Crystal record: CaRuAs (P4/nmm)

This crystal was derived from BaRuP (P4/nmm; itself a constructed crystal) by replacing P by As, then replacing Ba by Ca.

How was it computed?
Structure relaxed by rVV10 in a DFT program. Relaxed separately: the hybrid HSE06+D3(BJ) and r2SCAN+D3(BJ).

Computing times, on virtual CPUs of a shared AMD EPYC server
Method | k-points | One run
rVV10 | 10×10×4 | 51 s on 1 CPU
r2SCAN+D3(BJ) | 10×10×4 | 33 s on 1 CPU
HSE06+D3(BJ) | 8×8×3 | 92 s on 2 CPUs
PBEsol+DMFT (w2dynamics) | 8×8×6 | not given
One run is the wall time to compute the 6-atom cell from scratch, at fixed geometry with those k-points, plus any analysis of its bands, orbitals and charges, which differs between methods. DMFT's k-points and times are for primitive cells, which can have fewer atoms, and one run covers its bands and all the iterations of its loop.

The cell's proportions changed by 43% as it relaxed. HSE06+D3(BJ): In tests on layered crystals, this functional made a layer's own lattice about 1% too small, and put the layers about 3% too close. HSE06+D3(BJ) tends to make a metal's bands too wide and its moments too large, so a GGA is often nearer to measurement. The density of states is a broadened average over interpolated bands, and can be 20% or more from the value at the Fermi level itself. The geometry comes from the rVV10 functional, which tends to make lattice constants too large, by up to about 3%.

Where are the atoms?
The crystal is tetragonal (P4/nmm). Its primitive cell in extended XYZ format, in Å:
6
Lattice="4.2501 0 0 0 4.2501 0 0 0 6.8131" pbc="T T T"
As 2.125 0 5.43
As 0 2.125 1.383
Ru 0 0 0
Ru 2.125 2.125 0
Ca 2.125 0 2.205
Ca 0 2.125 4.608

What is known of its stability?
At 0 K, rVV10 finds no imaginary vibration at the zone centre.

What does the calculation predict?
Property | Method and value
Formation energy (eV/atom) | rVV10 gives −0.600, HSE06+D3(BJ) gives −0.829, r2SCAN+D3(BJ) gives −0.771
Volume per atom (Å³) | rVV10 gives 20.51, HSE06+D3(BJ) gives 18.64, r2SCAN+D3(BJ) gives 19.44
Bulk modulus (GPa) | rVV10 gives 69, HSE06+D3(BJ) gives 103, r2SCAN+D3(BJ) gives 87
Density of states at E_F (states/eV per atom) | rVV10 gives 0.79, HSE06+D3(BJ) gives 0.53, r2SCAN+D3(BJ) gives 0.68
Shear modulus (GPa) | rVV10 gives 40, HSE06+D3(BJ) gives 56, r2SCAN+D3(BJ) gives 49

It has no band gap in rVV10. It has none in HSE06+D3(BJ) either. Dynamical mean-field theory (PBEsol+DMFT in w2dynamics; U = 4.7 eV and J = 0.62 eV on Ru d; a static U of 2 eV on As p) describes the paramagnet at 600 K. Such results depend on U and J, and some true Mott insulators stay metals. The paramagnet is a Fermi liquid. It has a mass enhancement of 1.1 and no large unscreened d moment.